Relaxed point defects in Ge2Li4MgSe7 (Cc)

Each is one defect in a periodic cell, named by the atoms that it adds and removes. Nearby atoms may have rearranged, and its site needn't be the most stable one. Unless it was free, the lattice is the bulk crystal's, which may come from another functional.

Mg in place of one Se atom (Ge8Li16Mg5Se27, charge +3, atomic moments summing to 0.6 μB), loosely relaxed in r2SCAN+rVV10:
56
Lattice="-8.902 3.5113 -0.0121 0.8182 0 -10.6289 -8.902 -10.5339 -0.0121" pbc="T T T"
Ge -8.026 -1.309 -10.579
Se -13.789 -8.096 -10.515
Se -5.024 -4.534 -10.152
Mg -10.151 -4.903 -10.147
Ge -13.236 -5.92 -10.011
Ge -4.284 -2.342 -9.956
Se -9.88 -9.392 -9.731
Se -9.494 -2.589 -9.162
Se -15.183 -4.792 -9.123
Mg -0.553 -1.312 -9.136
Se -6.189 -1.074 -8.985
Li -5.485 1.482 -8.37
Li -5.628 -5.982 -8.273
Se -11.629 -5.793 -8.288
Se -2.745 -2.186 -8.188
Li -10.937 -8.159 -7.707
Li -11.147 -1.088 -7.65
Mg -7.587 -2.578 -7.276
Se -7.675 2.182 -7.27
Li -15.906 -5.938 -6.843
Se -12.889 -2.528 -6.476
Se -3.925 0.97 -6.488
Se -8.94 -7.976 -6.058
Li -6.175 -0.095 -6.135
Li -12.261 -4.919 -6.029
Li -3.51 -1.512 -5.895
Se -9.145 -0.964 -5.877
Ge -8.349 -5.834 -5.295
Se -5.81 -2.754 -5.308
Ge -8.532 1.263 -5.296
Se -14.191 -6.099 -5.025
Ge -13.578 -8.289 -4.677
Ge -4.833 -4.858 -4.684
Se -10.251 -4.711 -4.518
Se -1.458 -1.182 -4.379
Mg -9.789 -9.215 -3.957
Mg -10.045 -2.24 -3.816
Se -6.657 1.004 -3.758
Se -6.625 -6.009 -3.584
Li -6.284 -1.57 -2.993
Se -12.167 -1.14 -2.953
Se -12.02 -8.51 -2.945
Li -14.863 -4.962 -2.922
Li -11.398 -6.122 -2.58
Li -2.516 -2.337 -2.282
Se -8.079 -9.528 -2.051
Se -8.357 -2.51 -1.879
Li -7.555 2.131 -1.512
Li -7.397 -4.767 -1.427
Se -4.521 -1.182 -1.232
Se -13.052 -4.658 -1.145
Se -9.358 -6.238 -0.916
Li -12.922 -2.162 -0.755
Li -3.75 1.141 -0.668
Se -9.553 0.821 -0.557
Ge -8.865 -8.403 -0.163

Mg in place of one Se atom (Ge8Li16Mg5Se27, charge -1, atomic moments summing to 0.6 μB), loosely relaxed in r2SCAN+rVV10:
56
Lattice="-8.902 3.5113 -0.0121 0.8182 0 -10.6289 -8.902 -10.5339 -0.0121" pbc="T T T"
Ge -8.381 -0.978 -10.432
Se -13.826 -8.165 -10.303
Mg -6.752 -3.704 -10.2
Ge -4.232 -2.592 -10.075
Ge -13.17 -5.999 -9.879
Se -10.573 -2.017 -9.76
Se -9.87 -9.144 -9.675
Mg -10.029 -4.521 -9.612
Mg -0.631 -1.151 -9.215
Se -15.095 -4.711 -9.058
Se -6.163 -1.212 -9.045
Se -2.74 -2.123 -8.216
Li -5.568 1.121 -8.203
Se -11.66 -5.77 -8.1
Se -7.917 -4.433 -8.097
Li -6.07 -6.007 -7.733
Li -10.743 -8.042 -7.472
Li -11.058 -0.97 -7.488
Se -7.672 2.221 -7.374
Li -7.021 -2.409 -6.959
Li -15.886 -5.969 -6.797
Se -3.791 1.112 -6.459
Se -12.928 -2.37 -6.369
Se -8.783 -7.996 -5.902
Li -12.197 -4.724 -5.855
Li -3.524 -1.362 -5.941
Se -8.961 -1.031 -5.936
Ge -7.934 -5.717 -5.432
Ge -8.407 1.189 -5.404
Se -14.147 -6.035 -4.965
Se -5.502 -2.598 -4.935
Ge -13.53 -8.252 -4.661
Se -1.36 -1.232 -4.466
Se -10.067 -4.751 -4.434
Ge -4.698 -4.726 -4.43
Mg -9.806 -9.27 -3.985
Mg -9.832 -2.27 -3.866
Se -6.608 1.129 -3.74
Se -6.303 -5.933 -3.127
Se -11.961 -8.427 -2.89
Li -14.759 -4.887 -2.832
Li -6.122 -1.367 -2.841
Se -11.863 -1.177 -2.846
Li -8.361 -4.732 -2.599
Li -11.218 -6.06 -2.481
Li -2.404 -2.288 -2.33
Se -8.077 -9.29 -2.007
Se -8.25 -2.349 -1.749
Li -7.373 2.374 -1.545
Se -4.314 -1.149 -1.18
Se -12.988 -4.845 -1.026
Li -13.137 -2.271 -0.986
Se -9.285 -5.957 -0.665
Se -9.422 1.255 -0.689
Li -3.759 1.201 -0.627
Ge -8.799 -8.208 -0.068

Mg in place of one Se atom (Ge8Li16Mg5Se27, charge -3, atomic moments summing to 0.6 μB), loosely relaxed in r2SCAN+rVV10:
56
Lattice="-8.902 3.5113 -0.0121 0.8182 0 -10.6289 -8.902 -10.5339 -0.0121" pbc="T T T"
Mg -10.229 -4.72 -10.337
Se -13.857 -7.99 -10.124
Se -5.024 -4.462 -10.15
Ge -4.308 -2.238 -9.899
Se -10.056 -9.246 -9.781
Se -10.182 -2.268 -9.663
Ge -13.256 -5.78 -9.393
Mg -0.451 -1.133 -9.208
Se -6.596 -7.967 -8.996
Se -6.149 -1.095 -8.892
Li -5.917 -5.707 -8.155
Se -2.653 -2.027 -8.21
Se -10.321 -5.834 -8.126
Li -5.725 1.375 -8.091
Li -11.134 -0.888 -7.675
Li -10.526 -8.237 -7.449
Se -7.83 2.333 -7.2
Mg -10.288 -3.566 -7.094
Li -6.898 -2.487 -6.938
Li -15.881 -5.911 -6.788
Se -12.865 -2.584 -6.614
Li -12.178 -5.505 -6.375
Se -3.846 1.359 -6.444
Se -9.043 -1.576 -6.285
Li -3.426 -1.091 -5.961
Se -8.761 -8.114 -5.681
Ge -8.114 -5.781 -5.695
Ge -8.664 1.094 -5.177
Se -5.252 -2.687 -5.134
Se -14.095 -5.944 -4.915
Se -10.217 -4.835 -4.657
Ge -4.609 -4.88 -4.622
Ge -13.559 -8.187 -4.507
Se -1.663 -1.046 -4.233
Mg -9.746 -2.403 -4.002
Mg -9.877 -9.236 -3.718
Se -6.504 -5.891 -3.609
Se -6.52 1.24 -3.575
Li -6.026 -1.269 -3.077
Se -11.865 -1.402 -2.943
Se -11.985 -8.226 -2.752
Li -14.962 -4.793 -2.847
Li -11.615 -5.805 -2.694
Li -2.434 -2.447 -2.309
Se -8.106 -2.286 -2.088
Se -8.123 -9.371 -1.853
Li -7.334 -4.578 -1.531
Li -7.325 2.339 -1.371
Se -4.359 -1.203 -1.196
Se -9.403 -6.005 -1.128
Se -13.278 -4.722 -0.948
Li -12.918 -2.231 -0.729
Se -9.413 1.097 -0.662
Li -4.009 1.261 -0.657
Ge -9.024 -8.113 -0.077
Ge -8.897 -1.181 -0.021

Ge in place of one Se atom (Ge9Li16Mg4Se27, charge -2), relaxed in r2SCAN+rVV10:
56
Lattice="-8.902 3.5113 -0.0121 0.8182 0 -10.6289 -8.902 -10.5339 -0.0121" pbc="T T T"
Ge -8.105 -8.197 -10.625
Se -4.919 -4.535 -10.414
Se -13.958 -8.005 -10.326
Ge -13.329 -5.8 -9.957
Ge -4.262 -2.343 -10.027
Se -9.947 -2.211 -9.915
Se -9.965 -9.25 -9.641
Mg -9.625 -4.696 -9.243
Mg -0.622 -1.258 -9.183
Se -6.186 -1.084 -9.189
Se -6.331 -8.091 -8.981
Se -11.736 -5.633 -8.223
Li -5.739 -5.415 -8.222
Se -2.763 -2.271 -8.182
Li -5.735 1.368 -8.207
Li -10.81 -1.253 -7.639
Li -10.928 -7.968 -7.543
Ge -7.961 -4.3 -7.295
Se -7.866 2.173 -7.283
Li -6.364 -2.33 -6.957
Li -16.025 -6.008 -6.843
Se -12.895 -2.387 -6.533
Se -3.931 1.193 -6.495
Se -8.747 -2.113 -6.35
Se -8.929 -7.972 -5.94
Li -12.267 -4.757 -5.888
Li -3.277 -1.164 -5.893
Ge -8.473 -5.685 -5.407
Ge -8.681 0.882 -5.322
Se -14.271 -5.995 -5.043
Se -5.162 -2.467 -4.867
Ge -13.68 -8.21 -4.64
Ge -4.694 -4.725 -4.638
Se -1.416 -1.097 -4.264
Se -10.388 -4.978 -4.168
Mg -9.837 -2.504 -4.087
Mg -9.945 -9.177 -3.933
Se -6.63 -5.832 -3.657
Se -6.649 1.168 -3.717
Li -15.052 -4.781 -2.991
Se -11.885 -1.392 -3.015
Se -12.101 -8.37 -2.869
Li -5.971 -1.156 -2.903
Li -2.466 -2.476 -2.452
Li -11.479 -6.067 -2.172
Se -8.101 -2.223 -2.11
Se -8.235 -9.278 -1.951
Li -7.508 -4.618 -1.559
Li -7.488 2.38 -1.61
Se -13.332 -4.658 -1.184
Se -4.193 -1.136 -1.158
Li -12.736 -2.245 -0.837
Se -9.443 1.039 -0.672
Se -9.472 -5.999 -0.603
Li -3.889 1.299 -0.6
Ge -8.864 -1.169 -0.161

Ge in place of one Se atom (Ge9Li16Mg4Se27, charge -1, atomic moments summing to 0.5 μB), loosely relaxed in r2SCAN+rVV10:
56
Lattice="-8.902 3.5113 -0.0121 0.8182 0 -10.6289 -8.902 -10.5339 -0.0121" pbc="T T T"
Ge -8.02 -8.254 -10.64
Se -4.92 -4.523 -10.363
Se -13.851 -8.035 -10.263
Ge -4.23 -2.332 -10.003
Se -9.928 -2.097 -9.964
Ge -13.246 -5.856 -9.808
Mg -10.034 -4.649 -9.848
Se -9.899 -9.259 -9.674
Mg -0.564 -1.254 -9.158
Se -6.172 -1.066 -9.193
Se -6.282 -8.148 -8.947
Li -5.993 -5.508 -8.342
Se -2.73 -2.23 -8.175
Li -5.724 1.385 -8.171
Se -11.588 -5.648 -8.118
Li -11.062 -1.23 -7.737
Li -10.864 -8.04 -7.525
Ge -8.429 -4.354 -7.359
Se -7.83 2.224 -7.245
Li -6.706 -2.072 -6.945
Li -15.955 -5.989 -6.738
Se -13.118 -2.373 -6.623
Se -3.914 1.2 -6.491
Se -9.075 -2.223 -6.394
Se -8.924 -8.012 -5.885
Li -12.263 -4.663 -5.864
Li -3.317 -1.17 -5.899
Ge -8.553 -5.739 -5.302
Ge -8.604 0.877 -5.31
Se -14.187 -5.981 -4.964
Se -5.297 -2.44 -5
Ge -4.779 -4.68 -4.715
Ge -13.609 -8.214 -4.614
Se -1.418 -1.185 -4.296
Se -10.456 -4.991 -4.084
Mg -9.889 -2.52 -3.992
Mg -9.844 -9.295 -3.874
Se -6.656 -5.798 -3.662
Se -6.595 1.203 -3.685
Se -11.975 -1.342 -3.086
Se -12.025 -8.479 -2.859
Li -14.834 -4.716 -2.9
Li -5.927 -1.14 -2.949
Li -2.392 -2.485 -2.397
Li -11.37 -6.231 -2.14
Se -8.078 -2.183 -2.139
Se -8.048 -9.283 -1.953
Li -7.422 -4.542 -1.564
Li -7.354 2.386 -1.563
Se -4.187 -1.172 -1.172
Se -13.071 -4.702 -0.993
Li -12.754 -2.156 -0.874
Se -9.3 -6.041 -0.656
Se -9.365 1.109 -0.675
Li -3.83 1.244 -0.599
Ge -8.809 -1.103 -0.193

Ge in place of one Se atom (Ge9Li16Mg4Se27, charge -3, atomic moments summing to 0.7 μB), relaxed in r2SCAN+rVV10:
56
Lattice="-8.902 3.5113 -0.0121 0.8182 0 -10.6289 -8.902 -10.5339 -0.0121" pbc="T T T"
Ge -8.119 -8.164 -10.633
Se -4.951 -4.463 -10.396
Se -13.989 -8.031 -10.326
Ge -13.345 -5.835 -9.963
Ge -4.188 -2.303 -9.922
Se -10.169 -2.234 -9.945
Se -9.963 -9.236 -9.637
Mg -9.727 -4.629 -9.278
Mg -0.507 -1.244 -9.206
Se -6.331 -8.083 -8.995
Se -5.976 -1.062 -8.995
Li -5.775 -5.412 -8.263
Se -11.755 -5.698 -8.224
Se -2.574 -2.322 -8.163
Li -5.634 1.332 -8.166
Li -10.838 -1.312 -7.692
Li -10.87 -7.983 -7.524
Ge -8.016 -4.336 -7.335
Se -7.762 2.219 -7.281
Li -6.417 -2.351 -6.923
Li -15.96 -5.976 -6.831
Se -12.945 -2.378 -6.562
Se -8.8 -2.157 -6.386
Se -3.855 1.22 -6.43
Li -3.254 -1.201 -5.969
Se -8.898 -8.011 -5.913
Li -12.279 -4.733 -5.934
Ge -8.502 -5.699 -5.423
Ge -8.616 0.887 -5.362
Se -14.24 -5.977 -5.008
Se -5.144 -2.447 -4.885
Ge -4.712 -4.71 -4.654
Ge -13.645 -8.193 -4.594
Se -1.405 -1.139 -4.307
Se -10.441 -5.018 -4.206
Mg -9.858 -2.543 -4.101
Mg -9.969 -9.226 -3.937
Se -6.655 -5.802 -3.663
Se -6.619 1.182 -3.699
Li -15.066 -4.74 -2.994
Se -11.916 -1.413 -3.036
Li -6.021 -1.202 -2.877
Se -12.074 -8.364 -2.818
Li -2.442 -2.477 -2.422
Li -11.439 -6.061 -2.153
Se -8.18 -2.205 -2.199
Se -8.239 -9.241 -1.963
Li -7.502 -4.508 -1.577
Li -7.529 2.394 -1.61
Se -13.346 -4.707 -1.197
Se -4.209 -1.156 -1.149
Li -12.866 -2.259 -0.878
Se -9.467 1.106 -0.71
Se -9.449 -5.951 -0.589
Li -3.909 1.254 -0.585
Ge -8.906 -1.18 -0.093

Ge in place of one Li atom (Ge9Li15Mg4Se28, charge +3), loosely relaxed in r2SCAN+rVV10:
56
Lattice="-8.902 3.5113 -0.0121 0.8182 0 -10.6289 -8.902 -10.5339 -0.0121" pbc="T T T"
Se -13.987 -8.077 -10.344
Se -4.85 -4.494 -10.286
Ge -13.361 -5.904 -10.015
Ge -4.256 -2.274 -9.958
Se -9.825 -9.313 -9.835
Se -9.882 -2.267 -9.682
Mg -9.446 -4.723 -9.181
Mg -0.566 -1.292 -9.165
Se -6.236 -8.063 -9.119
Se -6.216 -1.156 -9.041
Se -11.717 -5.632 -8.364
Li -5.574 -5.643 -8.248
Li -5.61 1.215 -8.168
Se -2.779 -2.003 -8.118
Li -10.96 -8.004 -7.832
Li -10.947 -0.909 -7.691
Se -7.696 -4.77 -7.298
Se -7.684 2.334 -7.28
Li -15.972 -5.816 -6.993
Li -6.99 -2.38 -6.877
Se -12.727 -2.414 -6.557
Se -3.852 1.256 -6.281
Se -9.002 -8.066 -6.097
Li -12.199 -4.754 -5.996
Se -8.947 -0.981 -6.023
Li -3.565 -1.356 -5.824
Ge -8.499 -5.902 -5.438
Ge -8.477 1.215 -5.39
Se -14.327 -5.9 -4.937
Se -5.494 -2.701 -4.867
Ge -4.508 -4.774 -4.693
Mg -10.533 -9.353 -4.523
Ge -13.72 -8.23 -4.449
Se -10.234 -4.779 -4.395
Se -1.44 -1.355 -4.303
Mg -9.731 -2.251 -3.956
Se -6.62 -6.008 -3.685
Se -6.73 1.14 -3.647
Ge -15.12 -4.784 -2.972
Se -11.941 -1.512 -2.921
Se -12.083 -8.296 -2.788
Li -5.985 -1.313 -2.822
Li -11.274 -5.965 -2.404
Se -8.267 -9.234 -2.188
Li -2.496 -2.623 -2.25
Se -8.096 -2.302 -1.971
Li -7.608 2.352 -1.54
Li -7.375 -4.616 -1.425
Se -13.375 -4.672 -1.345
Se -4.212 -1.135 -1.149
Se -9.417 -5.926 -0.66
Li -12.659 -2.159 -0.63
Se -9.468 0.957 -0.603
Li -3.887 1.243 -0.575
Ge -8.87 -8.108 -0.078
Ge -8.838 -1.22 -0.036

Ge in place of one Li atom (Ge9Li15Mg4Se28, charge +1), relaxed in r2SCAN+rVV10:
56
Lattice="-8.902 3.5113 -0.0121 0.8182 0 -10.6289 -8.902 -10.5339 -0.0121" pbc="T T T"
Se -13.867 -8.03 -10.363
Se -4.761 -4.555 -10.186
Ge -13.228 -5.829 -10.031
Ge -4.261 -2.295 -9.979
Se -9.723 -2.335 -9.859
Se -9.892 -9.239 -9.678
Mg -0.518 -1.204 -9.275
Mg -9.494 -4.854 -9.224
Se -6.251 -8.175 -9.067
Se -6.194 -1.139 -9.074
Li -5.623 1.324 -8.27
Li -5.788 -5.754 -8.222
Se -11.69 -5.621 -8.237
Se -2.702 -2.035 -8.156
Ge -11.217 -1.125 -7.832
Li -10.976 -7.989 -7.636
Se -7.82 -4.688 -7.266
Se -7.735 2.305 -7.341
Li -15.953 -5.842 -6.875
Li -7.099 -2.332 -6.901
Se -3.892 1.133 -6.524
Se -13.031 -2.491 -6.366
Se -9.161 -0.977 -6.064
Se -9.01 -7.993 -5.952
Li -12.297 -4.88 -5.928
Li -3.436 -1.225 -5.85
Ge -8.498 1.237 -5.415
Ge -8.484 -5.803 -5.316
Se -5.409 -2.496 -5.052
Se -14.284 -6.024 -5.04
Ge -13.649 -8.227 -4.727
Ge -4.829 -4.684 -4.569
Se -1.412 -1.245 -4.363
Se -10.354 -4.784 -4.341
Mg -9.95 -9.254 -3.929
Mg -9.953 -2.28 -3.927
Se -6.689 1.094 -3.809
Se -6.724 -5.853 -3.625
Li -14.995 -4.828 -2.963
Li -5.96 -1.265 -2.962
Se -12.125 -8.423 -2.925
Se -12.074 -1.298 -2.906
Li -11.39 -6.064 -2.304
Li -2.43 -2.487 -2.315
Se -8.058 -2.309 -2.12
Se -8.197 -9.343 -2.026
Li -7.422 2.354 -1.602
Li -7.372 -4.644 -1.388
Se -13.225 -4.668 -1.23
Se -4.243 -1.13 -1.156
Se -9.384 -6.025 -0.651
Li -12.64 -2.314 -0.692
Se -9.371 0.985 -0.679
Li -3.809 1.293 -0.607
Ge -8.719 -1.203 -0.177
Ge -8.853 -8.237 -0.077

Ge in place of one Li atom (Ge9Li15Mg4Se28, charge +2, atomic moments summing to 0.7 μB), relaxed in r2SCAN+rVV10:
56
Lattice="-8.902 3.5113 -0.0121 0.8182 0 -10.6289 -8.902 -10.5339 -0.0121" pbc="T T T"
Se -13.906 -8.09 -10.32
Se -4.89 -4.531 -10.314
Ge -13.294 -5.906 -9.976
Ge -4.275 -2.318 -9.986
Se -9.868 -9.306 -9.698
Se -9.904 -2.252 -9.71
Mg -9.474 -4.722 -9.203
Mg -0.567 -1.296 -9.186
Se -6.24 -8.126 -9.099
Se -6.222 -1.169 -9.06
Li -5.66 -5.663 -8.262
Se -11.694 -5.617 -8.279
Se -2.759 -2.093 -8.177
Li -5.564 1.207 -8.175
Li -10.913 -7.96 -7.727
Li -10.966 -0.972 -7.677
Se -7.743 -4.677 -7.309
Se -7.677 2.285 -7.299
Li -15.946 -5.861 -6.947
Li -6.998 -2.325 -6.862
Se -12.816 -2.362 -6.544
Se -3.759 1.193 -6.336
Se -8.932 -7.994 -6.046
Li -12.267 -4.704 -5.977
Se -8.983 -1.005 -6.002
Li -3.414 -1.342 -5.892
Ge -8.496 -5.788 -5.412
Ge -8.452 1.184 -5.39
Se -14.261 -6.004 -5.009
Se -5.388 -2.51 -4.963
Ge -4.625 -4.67 -4.706
Mg -10.408 -9.334 -4.465
Ge -13.65 -8.267 -4.528
Se -10.316 -4.762 -4.388
Se -1.392 -1.345 -4.317
Mg -9.854 -2.239 -3.938
Se -6.691 -5.753 -3.722
Se -6.677 1.123 -3.696
Ge -15.132 -4.769 -2.987
Se -12.041 -1.431 -2.924
Li -6.037 -1.321 -2.868
Se -12.064 -8.35 -2.812
Li -11.282 -6.014 -2.376
Li -2.493 -2.58 -2.262
Se -8.339 -9.345 -2.09
Se -8.151 -2.304 -2
Li -7.506 2.324 -1.528
Li -7.443 -4.612 -1.432
Se -13.303 -4.725 -1.271
Se -4.267 -1.149 -1.176
Li -12.703 -2.241 -0.655
Se -9.424 -5.993 -0.635
Se -9.434 0.976 -0.63
Li -3.829 1.216 -0.566
Ge -8.85 -1.216 -0.054
Ge -8.893 -8.191 -0.049

Ge in place of one Mg atom (Ge9Li16Mg3Se28, charge +2), relaxed in r2SCAN+rVV10:
56
Lattice="-8.902 3.5113 -0.0121 0.8182 0 -10.6289 -8.902 -10.5339 -0.0121" pbc="T T T"
Ge -8.073 -8.247 -10.555
Se -13.87 -7.997 -10.366
Se -4.885 -4.539 -10.387
Ge -13.247 -5.797 -10.149
Ge -4.245 -2.339 -10.025
Se -9.852 -2.436 -9.678
Se -9.922 -9.296 -9.634
Mg -0.609 -1.301 -9.15
Ge -9.504 -4.759 -9.141
Se -6.179 -1.156 -9.068
Se -6.202 -8.149 -9.021
Li -5.66 -5.683 -8.361
Se -11.557 -5.621 -8.291
Se -2.771 -2.194 -8.188
Li -5.656 1.338 -8.236
Li -10.974 -8.081 -7.604
Li -11.025 -1.022 -7.554
Se -7.835 -4.711 -7.379
Se -7.75 2.327 -7.296
Li -7.05 -2.266 -6.896
Li -15.911 -5.871 -6.839
Se -12.894 -2.396 -6.571
Se -3.91 1.118 -6.486
Se -9.011 -8.049 -5.975
Se -9.005 -0.978 -5.984
Li -12.221 -4.699 -5.91
Li -3.41 -1.276 -5.914
Ge -8.446 1.222 -5.357
Ge -8.512 -5.878 -5.321
Se -14.162 -5.987 -5.104
Se -5.402 -2.527 -5.051
Ge -13.627 -8.205 -4.694
Ge -4.721 -4.708 -4.719
Se -10.283 -4.76 -4.321
Se -1.402 -1.292 -4.319
Mg -10.006 -9.304 -3.938
Mg -9.875 -2.218 -3.933
Se -6.662 -5.888 -3.779
Se -6.669 1.206 -3.712
Li -14.995 -4.83 -3.059
Se -12.074 -1.412 -2.964
Li -6.008 -1.249 -2.966
Se -12.098 -8.368 -2.896
Li -11.455 -6.012 -2.364
Li -2.512 -2.567 -2.346
Se -8.25 -9.127 -1.979
Se -8.103 -2.327 -2.043
Li -7.408 -4.664 -1.561
Li -7.61 2.427 -1.542
Se -13.247 -4.601 -1.29
Se -4.256 -1.134 -1.195
Li -12.698 -2.266 -0.695
Se -9.528 0.852 -0.577
Li -3.822 1.259 -0.63
Se -9.499 -5.925 -0.448
Ge -8.727 -1.279 -0.078

Mg in place of one Li atom (Ge16Li31Mg9Se56, charge +1), loosely relaxed in r2SCAN+rVV10:
112
Lattice="0.8182 7.0226 -10.6289 0.8182 -7.0226 -10.6289 -17.8039 0 -0.0242" pbc="T T T"
Se -10.801 1.298 -18.901
Li -4.846 1.297 -18.892
Li -10.122 -1.075 -18.3
Se -15.862 -1.212 -17.976
Li -6.214 -2.357 -17.489
Li -15.181 1.152 -17.532
Se -11.999 -2.383 -17.178
Se -3.096 1.134 -17.138
Li -2.585 -1.255 -16.575
Se -8.203 -1.007 -16.594
Mg -11.462 2.281 -16.626
Se 0.697 2.507 -16.574
Ge -16.554 -2.307 -16.026
Ge -7.616 1.186 -16.018
Se -4.537 -2.487 -15.653
Se -13.459 1.018 -15.684
Ge -12.784 -1.223 -15.338
Ge -3.913 2.332 -15.331
Se -0.592 -1.274 -14.987
Se -9.475 2.257 -14.973
Mg -9.087 -2.287 -14.54
Mg -0.235 1.244 -14.542
Se -14.737 -2.331 -14.393
Se -5.855 1.148 -14.372
Li -14.164 -4.799 -13.593
Se -11.241 -1.355 -13.556
Li -5.25 -1.307 -13.573
Li -14.189 2.211 -13.574
Se -2.364 -4.88 -13.531
Se -2.382 2.143 -13.535
Li -1.668 -2.522 -12.95
Li -10.564 0.993 -12.916
Li -1.669 4.499 -12.946
Se -16.279 1.195 -12.658
Se -7.346 -2.319 -12.635
Se -7.338 4.704 -12.635
Li -6.622 -4.682 -12.173
Li -15.544 -1.154 -12.176
Li -6.622 2.343 -12.154
Li -15.546 5.861 -12.184
Se -12.413 2.369 -11.855
Se -12.396 -4.66 -11.834
Se -3.494 -1.143 -11.824
Se -3.491 5.882 -11.822
Se -8.599 -6.044 -11.293
Li -2.993 -5.774 -11.259
Se 0.301 -2.518 -11.266
Li -11.881 -2.263 -11.282
Se -8.596 0.987 -11.281
Li -2.992 1.245 -11.258
Se 0.3 4.506 -11.274
Li -11.888 4.747 -11.276
Ge -16.963 -4.725 -10.714
Ge -8.032 -1.214 -10.688
Ge -16.957 2.302 -10.707
Ge -8.031 5.805 -10.685
Se -13.832 -1.029 -10.37
Se -13.844 5.985 -10.353
Se -4.947 -4.542 -10.335
Se -4.939 2.483 -10.332
Ge -13.253 -5.845 -10.039
Ge -4.316 -2.334 -10.01
Ge -13.216 1.181 -10.027
Ge -4.309 4.69 -10.007
Se -0.998 -5.757 -9.669
Se -9.896 -2.249 -9.695
Se -1.001 1.27 -9.673
Se -9.892 4.757 -9.709
Mg -9.473 -4.748 -9.27
Mg -0.641 -1.247 -9.239
Mg -9.507 2.25 -9.241
Mg -0.63 5.766 -9.243
Se -15.153 -4.666 -9.068
Se -6.245 -1.151 -9.053
Se -15.149 2.349 -9.084
Se -6.243 5.871 -9.053
Li -14.627 -2.204 -8.327
Li -5.667 1.301 -8.257
Li -14.595 4.791 -8.286
Se -2.776 -2.154 -8.22
Se -11.667 1.363 -8.243
Se -2.77 4.876 -8.216
Li -10.934 -0.98 -7.675
Li -2.083 -4.511 -7.636
Li -2.074 2.515 -7.634
Se -7.772 -4.708 -7.324
Se -16.692 -1.202 -7.341
Se -7.77 2.31 -7.323
Li -7.032 -2.343 -6.854
Li -15.954 1.157 -6.883
Se -12.846 -2.321 -6.568
Se -3.907 1.141 -6.512
Li -3.4 -1.247 -5.951
Se -9.01 -0.997 -5.97
Li -12.288 2.248 -5.969
Se -0.105 2.509 -5.948
Ge -17.38 -2.309 -5.396
Ge -8.45 1.207 -5.373
Se -5.354 -2.482 -5.023
Se -14.253 1.014 -5.047
Ge -13.647 -1.184 -4.671
Ge -4.72 2.33 -4.694
Se -1.41 -1.271 -4.352
Se -10.312 2.233 -4.372
Mg -9.884 -2.22 -3.908
Mg -1.039 1.248 -3.916
Se -15.564 -2.374 -3.764
Se -6.654 1.149 -3.748
Se -12.073 -1.393 -2.924
Li -6.062 -1.295 -2.944
Li -11.377 0.983 -2.336
Se -17.079 1.204 -2.03

One interstitial Li atom (Ge16Li33Mg8Se56, charge +1), relaxed in r2SCAN+rVV10:
113
Lattice="0.8182 7.0226 -10.6289 0.8182 -7.0226 -10.6289 -17.8039 0 -0.0242" pbc="T T T"
Li -4.998 0.984 -18.915
Se -10.852 1.368 -18.834
Li -10.174 -0.996 -18.258
Se -15.864 -1.178 -17.935
Li -15.147 1.184 -17.46
Li -6.254 -2.395 -17.439
Se -3.14 1.193 -17.17
Se -12.003 -2.357 -17.122
Li -2.585 -1.25 -16.615
Se -8.192 -0.981 -16.578
Li -11.508 2.263 -16.577
Se 0.696 2.527 -16.513
Ge -16.549 -2.286 -15.987
Ge -7.649 1.227 -16.004
Se -4.535 -2.472 -15.647
Se -13.45 1.044 -15.639
Ge -12.819 -1.163 -15.308
Ge -3.912 2.298 -15.25
Se -0.619 -1.251 -14.99
Se -9.502 2.249 -15.003
Mg -9.123 -2.222 -14.522
Mg -0.18 1.234 -14.487
Se -14.751 -2.342 -14.359
Se -5.859 1.16 -14.35
Li -14.147 -4.79 -13.562
Li -5.304 -1.31 -13.582
Li -14.175 2.219 -13.56
Se -2.38 -4.876 -13.49
Se -11.276 -1.346 -13.518
Se -2.34 2.173 -13.512
Li -1.635 -2.523 -12.952
Li -10.583 1.008 -12.942
Li -1.652 4.544 -12.912
Se -7.368 -2.33 -12.593
Se -16.258 1.186 -12.603
Se -7.378 4.687 -12.65
Li -15.544 5.878 -12.151
Li -6.607 -4.691 -12.105
Li -15.528 -1.174 -12.141
Li -6.655 2.344 -12.132
Se -3.502 -1.133 -11.872
Se -3.559 5.876 -11.861
Se -12.394 -4.637 -11.801
Se -12.417 2.373 -11.813
Se -8.58 -6.046 -11.254
Se -8.614 0.987 -11.25
Li -3.026 -5.79 -11.226
Se 0.285 -2.511 -11.236
Li -11.888 -2.249 -11.241
Li -2.959 1.238 -11.247
Se 0.295 4.496 -11.245
Li -11.94 4.759 -11.242
Ge -16.94 -4.711 -10.674
Ge -8.064 -1.214 -10.654
Ge -16.951 2.298 -10.661
Ge -8.084 5.771 -10.698
Se -13.845 -1.029 -10.309
Se -4.923 2.434 -10.348
Se -13.87 6.012 -10.311
Se -4.953 -4.507 -10.191
Ge -13.223 -5.83 -9.99
Ge -4.304 -2.268 -10.038
Ge -13.234 1.186 -9.995
Ge -4.301 4.644 -10.038
Se -0.998 -5.775 -9.686
Se -9.937 4.767 -9.678
Se -9.897 -2.25 -9.626
Se -1.004 1.257 -9.639
Mg -9.532 -4.773 -9.239
Mg -0.577 -1.242 -9.187
Mg -9.552 2.257 -9.219
Mg -0.602 5.766 -9.208
Se -6.291 5.698 -9.067
Se -15.154 -4.65 -9.036
Se -6.234 -1.149 -9.024
Se -15.159 2.369 -9.034
Li -14.583 -2.206 -8.237
Se -2.776 -2.155 -8.2
Li -5.691 1.327 -8.24
Se -11.698 1.38 -8.203
Li -14.584 4.826 -8.235
Se -2.774 4.868 -8.242
Li -1.939 -4.544 -7.644
Li -11.049 -0.98 -7.636
Li -2.067 2.523 -7.608
Li -4.862 -3.616 -7.47
Se -7.723 -4.703 -7.331
Se -16.674 -1.19 -7.285
Se -7.803 2.295 -7.297
Li -7.297 -2.262 -6.806
Li -15.961 1.181 -6.834
Se -12.834 -2.372 -6.482
Se -3.934 1.173 -6.501
Li -3.347 -1.166 -5.899
Se -9.145 -0.937 -5.887
Li -12.317 2.278 -5.925
Se -0.131 2.535 -5.914
Ge -17.366 -2.289 -5.334
Ge -8.499 1.245 -5.321
Se -5.354 -2.52 -5.137
Se -14.271 1.034 -5.012
Ge -13.639 -1.169 -4.669
Ge -4.722 2.345 -4.661
Se -1.408 -1.242 -4.308
Se -10.335 2.295 -4.321
Mg -10 -2.261 -3.871
Mg -1.028 1.279 -3.867
Se -15.568 -2.346 -3.717
Se -6.664 1.172 -3.728
Li -6.117 -1.304 -3.016
Se -12.123 -1.345 -2.863
Li -11.388 1.009 -2.295
Se -17.069 1.225 -1.999
